Relaxed structures from a DFT study of these cases:
- Al (Fm-3m)
- pseudomorphic Al on Mo(110)

They can include metastable forms and reference structures, such as a clean host or a free molecule. Learned potentials proposed many of the starting structures, and made any amorphous part.

A clean slab (Mo8), relaxed in r2SCAN+rVV10 with the first 2 atoms held:
8
Lattice="2.7222 0 0 1.8148 2.5665 0 0 0 37.6" pbc="T T F"
Mo 0 0 2
Mo 0.907 1.283 4.223
Mo 0 0 6.45
Mo 0.907 1.283 8.677
Mo 0 0 10.903
Mo 0.907 1.283 13.129
Mo 0 0 15.368
Mo 0.907 1.283 17.491

Whole layers (AlMo8), relaxed in r2SCAN+rVV10 with the first 2 atoms held:
9
Lattice="2.7222 0 0 1.8148 2.5665 0 0 0 37.6" pbc="T T F"
Mo 0 0 2
Mo 0.907 1.283 4.223
Mo 1.814 2.565 6.447
Mo 0.905 1.28 8.675
Mo 1.812 2.561 10.897
Mo 0.904 1.276 13.124
Mo 4.532 2.561 15.339
Mo 0.904 1.275 17.547
Al 2.095 2.357 19.743

Whole layers (AlMo8), relaxed in r2SCAN+rVV10 with the first 2 atoms held:
9
Lattice="2.7222 0 0 1.8148 2.5665 0 0 0 37.6" pbc="T T F"
Mo 0 0 2
Mo 0.907 1.283 4.223
Mo 0.001 0.001 6.447
Mo 0.91 1.285 8.674
Mo 0.002 0.002 10.896
Mo 0.91 1.286 13.121
Mo 0.004 0.001 15.336
Mo 3.631 1.286 17.544
Al 2.433 0.209 19.74

A clean slab (Mo8), relaxed in PBEsol with the first 2 atoms held:
8
Lattice="2.7103 0 0 1.8069 2.5553 0 0 0 37.4361" pbc="T T F"
Mo 0 0 1.991
Mo 0.903 1.278 4.204
Mo 0 0 6.417
Mo 0.903 1.278 8.631
Mo 0 0 10.847
Mo 0.903 1.278 13.062
Mo 0 0 15.288
Mo 0.903 1.278 17.399

Whole layers (AlMo8), relaxed in PBEsol with the first 2 atoms held:
9
Lattice="2.7103 0 0 1.8069 2.5553 0 0 0 37.4361" pbc="T T F"
Mo 0 0 1.991
Mo 0.903 1.278 4.204
Mo 0 0 6.416
Mo 0.903 1.278 8.632
Mo 1.808 2.555 10.845
Mo 0.905 1.276 13.059
Mo 4.516 2.555 15.265
Mo 3.612 1.278 17.463
Al 2.169 2.296 19.668

A clean slab (Mo8), relaxed in rev-vdW-DF2 with the first 2 atoms held:
8
Lattice="2.7268 0 0 1.8179 2.5708 0 0 0 37.6635" pbc="T T F"
Mo 0 0 2.003
Mo 0.909 1.285 4.23
Mo 0 0 6.456
Mo 0.909 1.285 8.683
Mo 0 0 10.912
Mo 0.909 1.285 13.14
Mo 0 0 15.379
Mo 0.909 1.285 17.505

Whole layers (AlMo8), relaxed in rev-vdW-DF2 with the first 2 atoms held:
9
Lattice="2.7268 0 0 1.8179 2.5708 0 0 0 37.6635" pbc="T T F"
Mo 0 0 2.003
Mo 0.909 1.285 4.23
Mo 2.727 0 6.455
Mo 3.635 1.286 8.684
Mo 0.001 0.001 10.911
Mo 0.91 1.286 13.139
Mo 2.726 0.002 15.359
Mo 3.633 1.288 17.57
Al 2.212 2.292 19.795

A clean slab (Mo8), relaxed in RPBE with the first 2 atoms held:
8
Lattice="2.7495 0 0 1.833 2.5923 0 0 0 37.9779" pbc="T T F"
Mo 0 0 2.02
Mo 0.917 1.296 4.265
Mo 0 0 6.512
Mo 0.917 1.296 8.757
Mo 0 0 11.005
Mo 0.917 1.296 13.25
Mo 0 0 15.512
Mo 0.917 1.296 17.649

Whole layers (AlMo8), relaxed in RPBE with the first 2 atoms held:
9
Lattice="2.7495 0 0 1.833 2.5923 0 0 0 37.9779" pbc="T T F"
Mo 0 0 2.02
Mo 0.917 1.296 4.265
Mo 0 0 6.51
Mo 0.917 1.297 8.758
Mo 0.002 0.001 11.003
Mo 0.92 1.296 13.25
Mo 0.001 0.001 15.488
Mo 0.917 1.297 17.716
Al 2.22 2.319 19.955

Whole layers (Al2Mo8), relaxed in r2SCAN+rVV10 with the first 2 atoms held:
10
Lattice="2.7222 0 0 1.8148 2.5665 0 0 0 37.6" pbc="T T F"
Mo 0 0 2
Mo 0.907 1.283 4.223
Mo 1.815 2.566 6.446
Mo 0.908 1.283 8.675
Mo 1.816 2.565 10.895
Mo 0.911 1.281 13.121
Mo 1.819 2.563 15.337
Mo 3.624 1.286 17.547
Al 2.569 0.108 19.699
Al 1.267 1.03 22.01

Whole layers (Al2Mo8), relaxed in r2SCAN+rVV10 with the first 2 atoms held:
10
Lattice="2.7222 0 0 1.8148 2.5665 0 0 0 37.6" pbc="T T F"
Mo 0 0 2
Mo 0.907 1.283 4.223
Mo 0.002 0 6.446
Mo 0.911 1.283 8.675
Mo 0.004 0 10.894
Mo 0.911 1.284 13.121
Mo 0.004 0.001 15.336
Mo 0.921 1.278 17.547
Al 1.97 2.461 19.698
Al 3.274 1.538 22.009

Whole layers (Al2Mo8), relaxed in PBEsol with the first 2 atoms held:
10
Lattice="2.7103 0 0 1.8069 2.5553 0 0 0 37.4361" pbc="T T F"
Mo 0 0 1.991
Mo 0.903 1.278 4.204
Mo 2.71 0.001 6.416
Mo 3.614 1.279 8.633
Mo 0.001 0.002 10.844
Mo 0.906 1.278 13.06
Mo 0.004 0.001 15.266
Mo 3.611 1.284 17.466
Al 2.51 0.146 19.62
Al 1.242 1.044 21.952

Whole layers (Al2Mo8), relaxed in rev-vdW-DF2 with the first 2 atoms held:
10
Lattice="2.7268 0 0 1.8179 2.5708 0 0 0 37.6635" pbc="T T F"
Mo 0 0 2.003
Mo 0.909 1.285 4.23
Mo 2.727 0.001 6.455
Mo 3.635 1.287 8.686
Mo 2.727 0.003 10.91
Mo 0.911 1.287 13.14
Mo 0.003 0.002 15.358
Mo 3.631 1.293 17.572
Al 2.502 0.164 19.737
Al 1.27 1.038 22.095

Whole layers (Al2Mo8), relaxed in RPBE with the first 2 atoms held:
10
Lattice="2.7495 0 0 1.833 2.5923 0 0 0 37.9779" pbc="T T F"
Mo 0 0 2.02
Mo 0.917 1.296 4.265
Mo 2.749 0 6.51
Mo 3.665 1.297 8.76
Mo 2.749 0 11.003
Mo 0.918 1.296 13.251
Mo 1.835 2.592 15.489
Mo 3.662 1.302 17.719
Al 2.513 0.171 19.902
Al 1.227 1.08 22.261

Whole layers (Al3Mo8), relaxed in r2SCAN+rVV10 with the first 2 atoms held:
11
Lattice="2.7222 0 0 1.8148 2.5665 0 0 0 37.6" pbc="T T F"
Mo 0 0 2
Mo 0.907 1.283 4.223
Mo 1.815 2.566 6.446
Mo 0.908 1.282 8.675
Mo 1.816 2.565 10.894
Mo 0.909 1.282 13.123
Mo 1.816 2.564 15.34
Mo 3.625 1.285 17.549
Al 2.559 0.114 19.68
Al 1.181 1.091 21.944
Al 2.444 0.199 24.25

Whole layers (Al3Mo8), relaxed in PBEsol with the first 2 atoms held:
11
Lattice="2.7103 0 0 1.8069 2.5553 0 0 0 37.4361" pbc="T T F"
Mo 0 0 1.991
Mo 0.903 1.278 4.204
Mo 2.709 0.001 6.417
Mo 3.612 1.279 8.633
Mo 2.708 0.001 10.844
Mo 3.611 1.279 13.062
Mo 2.705 0.002 15.27
Mo 3.608 1.28 17.469
Al 2.061 2.374 19.607
Al 1.749 0.679 21.917
Al 3.173 1.585 24.212

Whole layers (Al3Mo8), relaxed in rev-vdW-DF2 with the first 2 atoms held:
11
Lattice="2.7268 0 0 1.8179 2.5708 0 0 0 37.6635" pbc="T T F"
Mo 0 0 2.003
Mo 0.909 1.285 4.23
Mo 1.818 2.57 6.455
Mo 0.91 1.284 8.685
Mo 1.82 2.568 10.909
Mo 0.912 1.282 13.141
Mo 1.819 2.569 15.362
Mo 0.911 1.282 17.575
Al 2.189 2.307 19.731
Al 1.978 0.533 22.072
Al 3.456 1.413 24.393

Whole layers (Al3Mo8), relaxed in RPBE with the first 2 atoms held:
11
Lattice="2.7495 0 0 1.833 2.5923 0 0 0 37.9779" pbc="T T F"
Mo 0 0 2.02
Mo 0.917 1.296 4.265
Mo 0 0 6.511
Mo 0.917 1.297 8.76
Mo 0.001 0 11.002
Mo 0.918 1.297 13.253
Mo 2.749 0.002 15.492
Mo 0.918 1.297 17.723
Al 2.183 2.346 19.895
Al 1.929 0.586 22.241
Al 3.391 1.493 24.564

Whole layers (Al3Mo8), relaxed in r2SCAN+rVV10 with the first 2 atoms held:
11
Lattice="2.7222 0 0 1.8148 2.5665 0 0 0 37.6" pbc="T T F"
Mo 0 0 2
Mo 0.907 1.283 4.223
Mo 2.722 0.001 6.447
Mo 3.629 1.284 8.676
Mo 2.721 0.002 10.894
Mo 3.628 1.285 13.123
Mo 2.721 0.002 15.339
Mo 3.624 1.288 17.549
Al 0.002 0 19.678
Al 1.432 0.916 21.95
Al 2.857 1.831 24.231

Whole layers (AlMo8), relaxed in r2SCAN+rVV10 with the first 2 atoms held:
9
Lattice="2.7222 0 0 1.8148 2.5665 0 0 0 37.6" pbc="T T F"
Mo 0 0 2
Mo 0.907 1.283 4.223
Mo 2.722 0 6.45
Mo 3.629 1.284 8.674
Mo 2.722 0.001 10.904
Mo 0.907 1.284 13.123
Mo 2.717 0.004 15.324
Al 3.382 1.459 17.518
Mo 1.871 2.528 19.635

Whole layers (AlMo8), relaxed in r2SCAN+rVV10 with the first 2 atoms held:
9
Lattice="2.7222 0 0 1.8148 2.5665 0 0 0 37.6" pbc="T T F"
Mo 0 0 2
Mo 0.907 1.283 4.223
Mo 4.536 2.566 6.45
Mo 3.627 1.282 8.674
Mo 4.532 2.565 10.904
Mo 3.624 1.282 13.123
Mo 1.813 2.561 15.324
Al 1.146 1.107 17.518
Mo 2.663 0.034 19.635

Whole layers (AlMo8), relaxed in PBEsol with the first 2 atoms held:
9
Lattice="2.7103 0 0 1.8069 2.5553 0 0 0 37.4361" pbc="T T F"
Mo 0 0 1.991
Mo 0.903 1.278 4.204
Mo 1.807 2.555 6.42
Mo 0.904 1.277 8.632
Mo 4.517 2.555 10.852
Mo 3.612 1.278 13.062
Mo 1.807 2.554 15.254
Al 1.2 1.066 17.45
Mo 2.655 0.037 19.567

Whole layers (AlMo8), relaxed in rev-vdW-DF2 with the first 2 atoms held:
9
Lattice="2.7268 0 0 1.8179 2.5708 0 0 0 37.6635" pbc="T T F"
Mo 0 0 2.003
Mo 0.909 1.285 4.23
Mo 0 0 6.459
Mo 0.909 1.285 8.684
Mo 2.726 0 10.918
Mo 3.634 1.286 13.141
Mo 4.544 2.571 15.347
Al 1.227 1.06 17.553
Mo 2.673 0.037 19.679

Whole layers (AlMo8), relaxed in RPBE with the first 2 atoms held:
9
Lattice="2.7495 0 0 1.833 2.5923 0 0 0 37.9779" pbc="T T F"
Mo 0 0 2.02
Mo 0.917 1.296 4.265
Mo 0 0 6.514
Mo 0.917 1.297 8.758
Mo 2.749 0.002 11.011
Mo 3.665 1.298 13.252
Mo 0.001 0.001 15.474
Al 1.227 1.079 17.7
Mo 2.698 0.039 19.841
